Relaxed surfaces of Sc2O3 (Pbcn)

Miller indices refer to the conventional cell with roughly a = 7.7 Å, b = 5.3 Å, c = 5.4 Å. A slab's termination, or an adsorbate's site, needn't be the most stable one. Unless it was free, the lattice is the bulk crystal's, which may come from another functional.

A (100) slab (24 O and 16 Sc atoms), relaxed in r2SCAN:
40
Lattice="5.3283 0 0 0 5.4776 0 0 0 28.8549" pbc="T T F"
O 0.526 2.067 7.544
O 4.802 4.805 7.544
Sc 1.191 0.189 7.864
Sc 4.137 2.928 7.864
O 2.913 1.395 8.537
O 2.415 4.133 8.537
Sc 1.394 2.609 9.443
Sc 3.934 5.347 9.443
O 0.577 0.537 9.811
O 4.751 3.276 9.811
O 3.231 0.582 11.303
O 2.098 3.321 11.303
Sc 4.008 2.586 11.628
Sc 1.321 5.325 11.628
O 0.243 1.376 12.499
O 5.085 4.115 12.499
Sc 4.012 0.167 13.367
Sc 1.316 2.906 13.367
O 3.233 2.187 13.667
O 2.096 4.926 13.667
O 0.569 2.187 15.188
O 4.76 4.926 15.188
Sc 1.348 0.167 15.488
Sc 3.98 2.906 15.488
O 2.908 1.376 16.356
O 2.421 4.115 16.356
Sc 1.343 2.586 17.227
Sc 3.985 5.325 17.227
O 0.566 0.582 17.552
O 4.762 3.321 17.552
O 3.241 0.537 19.044
O 2.087 3.276 19.044
Sc 4.058 2.609 19.412
Sc 1.27 5.347 19.412
O 0.249 1.395 20.318
O 5.079 4.133 20.318
Sc 3.856 0.189 20.991
Sc 1.473 2.928 20.991
O 3.19 2.067 21.311
O 2.138 4.805 21.311

A (211) slab (48 O and 32 Sc atoms), relaxed in r2SCAN:
80
Lattice="7.6417 0 0 -0.2111 10.8743 0 0 0 25.8423" pbc="T T F"
O 0.168 8.03 7.59
O 0.826 2.204 8.039
O 6.54 5.051 7.97
O 3.132 3.814 8.139
O 6.457 10.474 8.319
O 2.825 8.95 8.402
Sc 0.7 4.168 8.594
Sc 0.731 9.538 8.586
Sc 6.936 6.869 8.817
Sc 4.72 9.551 8.836
Sc 2.695 1.991 8.892
Sc 4.967 4.1 8.927
Sc 6.839 1.476 8.967
Sc 2.939 7.031 9.098
O 5.021 7.642 9.246
O 4.791 1.906 9.313
O 1.205 6.021 9.391
O 2.023 0.211 9.927
O 6.937 3.445 9.876
O 4.007 5.39 10.177
O 0.073 8.568 10.283
O 2.104 2.907 10.561
O 7.03 0.876 10.85
O 4.62 10.11 10.751
O 6.631 6.096 10.999
O 2.77 7.723 10.994
Sc 0.84 6.925 11.447
Sc 4.838 6.957 11.391
Sc 5.045 1.344 11.501
Sc 2.67 9.794 11.454
Sc 1.271 1.366 11.639
Sc 6.682 9.806 11.614
Sc 6.953 4.195 11.738
Sc 3.081 4.293 11.689
O 5.06 3.359 12.028
O 1.251 5.057 12.187
O 3.247 0.912 12.395
O 0.83 10.259 12.446
O 5.859 8.248 12.684
O 0.164 2.607 12.925
O 3.974 5.869 12.917
O 5.92 0.228 13.158
O 0.891 7.564 13.448
O 3.097 9.091 13.396
O 2.887 3.419 13.655
O 6.719 5.117 13.815
Sc 4.826 4.282 14.104
Sc 1.056 4.183 14.154
Sc 2.866 7.11 14.204
Sc 4.886 9.544 14.228
Sc 6.734 7.132 14.342
Sc 3.297 1.551 14.395
Sc 1.257 9.556 14.388
Sc 6.942 1.519 14.451
O 1.368 0.753 14.848
O 5.149 2.38 14.843
O 4.749 7.6 14.992
O 6.948 9.241 15.092
O 2.033 5.569 15.281
O 3.854 10.782 15.559
O 0.13 3.086 15.665
O 2.115 8.265 15.915
O 4.842 5.031 15.967
O 2.933 2.455 16.452
O 6.989 6.57 16.53
O 6.758 0.834 16.597
Sc 1.198 1.445 16.744
Sc 6.812 4.376 16.915
Sc 4.94 7 16.875
Sc 4.843 1.607 17.026
Sc 1.443 6.485 16.951
Sc 6.848 9.799 17.006
Sc 3.437 4.308 17.248
Sc 3.196 9.812 17.256
O 1.101 10.401 17.44
O 5.111 8.876 17.523
O 1.006 4.662 17.703
O 3.312 6.272 17.803
O 5.239 3.425 17.872
O 3.969 0.446 18.252

A (001) slab (48 O and 32 Sc atoms), relaxed in r2SCAN:
80
Lattice="7.7395 0 0 0 10.6567 0 0 0 25.8552" pbc="T T F"
O 2.896 7.52 7.727
O 0.788 10.183 7.737
O 4.942 4.799 8.269
O 6.704 7.331 8.302
O 6.482 2.054 8.406
O 5.042 9.9 8.427
Sc 2.759 9.325 8.574
Sc 0.744 1.252 8.67
Sc 1.037 6.774 8.68
O 1.127 3.381 8.843
Sc 3.106 4.029 8.807
Sc 4.607 6.795 8.762
Sc 6.987 9.246 8.803
Sc 6.671 3.933 9.045
Sc 4.87 1.054 9.108
O 2.778 0.765 9.243
O 2.646 5.735 9.577
O 1.166 8.447 9.622
O 0.026 5.551 10.078
O 0.001 0.237 10.229
O 3.881 2.952 10.211
O 3.808 8.214 10.165
O 6.572 3.304 10.992
O 5.047 5.915 10.988
O 6.561 8.592 11.028
O 5.053 0.628 11.066
Sc 2.971 1.386 11.39
Sc 0.937 4.135 11.359
Sc 3.033 6.719 11.431
Sc 0.799 9.347 11.475
Sc 6.861 6.653 11.567
Sc 4.744 9.313 11.625
Sc 6.918 1.393 11.75
Sc 4.73 4.046 11.793
O 1.166 2.176 11.987
O 2.672 10.118 12.064
O 2.719 4.783 12.187
O 1.177 7.436 12.172
O 7.724 5.145 12.836
O 3.819 2.461 12.931
O 3.921 7.789 12.924
O 0.015 10.474 13.02
O 6.562 2.108 13.683
O 5.021 10.111 13.668
O 5.068 4.79 13.791
O 6.573 7.505 13.868
Sc 0.821 6.721 14.106
Sc 3.009 9.374 14.062
Sc 2.995 3.985 14.23
Sc 0.878 1.324 14.288
Sc 4.706 1.391 14.425
Sc 6.94 4.018 14.38
Sc 4.769 6.714 14.465
Sc 6.802 9.463 14.497
O 1.179 3.263 14.827
O 2.686 5.957 14.79
O 2.692 0.587 14.867
O 1.167 8.632 14.864
O -0.001 5.565 15.627
O 3.858 8.28 15.644
O 3.932 2.886 15.691
O 7.714 0.223 15.777
O 6.573 3.119 16.233
O 5.093 0.407 16.278
O 4.961 6.093 16.612
Sc 2.869 6.382 16.747
Sc 1.068 9.262 16.81
O 6.613 8.709 17.013
Sc 4.633 9.357 17.048
Sc 3.133 1.467 17.093
Sc 0.753 3.917 17.052
Sc 6.702 1.445 17.175
Sc 6.995 6.58 17.186
Sc 4.98 3.996 17.282
O 2.697 4.572 17.428
O 1.257 7.382 17.449
O 1.035 2.002 17.553
O 2.798 10.127 17.587
O 4.843 2.191 18.128
O 6.951 4.855 18.118

A (201) slab (48 O and 32 Sc atoms), relaxed in r2SCAN with the first 38 atoms held:
80
Lattice="5.3283 0 0 0 13.4133 0 0 0 28.1413" pbc="T T F"
Sc 3.983 6.079 11.533
O 2.092 12.288 11.545
O 0.245 1.127 11.7
Sc 4.01 2.62 11.683
O 2.909 7.833 11.7
Sc 4.01 13.047 11.718
O 2.092 3.379 11.855
Sc 3.983 9.588 11.867
O 0.572 6.495 12.191
O 4.756 11.408 12.79
O 3.237 1.111 13.125
Sc 1.346 8.316 13.113
Sc 1.319 1.87 13.298
O 5.083 3.364 13.281
Sc 1.319 4.857 13.263
O 2.419 10.07 13.281
O 3.237 5.616 13.436
Sc 1.346 11.825 13.448
O 4.756 8.732 13.771
O 0.572 0.232 14.37
O 2.092 3.348 14.706
Sc 3.983 10.553 14.694
Sc 4.01 7.093 14.843
Sc 4.01 4.107 14.878
O 0.245 5.6 14.861
O 2.909 12.307 14.861
Sc 3.983 0.648 15.028
O 2.092 7.853 15.016
O 0.572 10.969 15.351
O 4.756 2.469 15.95
O 3.237 5.585 16.286
Sc 1.346 12.79 16.274
O 2.419 1.131 16.441
O 5.083 7.837 16.441
Sc 1.319 9.33 16.424
Sc 1.319 6.344 16.458
Sc 1.346 2.885 16.608
O 3.237 10.09 16.596
O 4.177 0.356 7.463
O 2.893 3.745 8.334
O 5.153 10.292 8.275
Sc 3.991 12.081 8.326
O 2.613 7.442 8.44
Sc 4.014 1.962 8.46
Sc 3.51 5.604 8.664
O 2.072 12.307 8.783
Sc 4.165 8.727 8.968
O 0.578 2.071 9.094
O 4.962 6.821 9.451
Sc 1.192 10.866 9.824
Sc 1.317 0.388 10.027
Sc 1.387 3.691 9.975
O 2.978 9.867 10.043
O 5.01 12.385 10.066
O 3.183 1.32 10.236
Sc 1.456 7.388 10.173
O 2.363 5.568 10.256
O 4.787 4.252 10.562
O 0.317 9.097 10.825
O 5.011 13.281 17.317
O 0.542 4.712 17.579
O 2.966 3.396 17.886
O 2.146 7.644 17.906
Sc 3.872 1.576 17.968
Sc 4.011 8.576 18.114
O 0.318 9.992 18.076
O 2.35 12.511 18.099
Sc 3.942 5.273 18.166
Sc 4.137 11.511 18.317
O 0.367 2.143 18.69
O 4.75 6.893 19.047
Sc 1.163 0.237 19.173
O 3.257 10.07 19.358
Sc 1.819 3.36 19.477
O 2.715 1.522 19.702
Sc 1.314 7.002 19.681
O 2.435 5.219 19.807
Sc 1.337 10.296 19.816
O 0.175 12.085 19.866
O 1.151 8.608 20.679
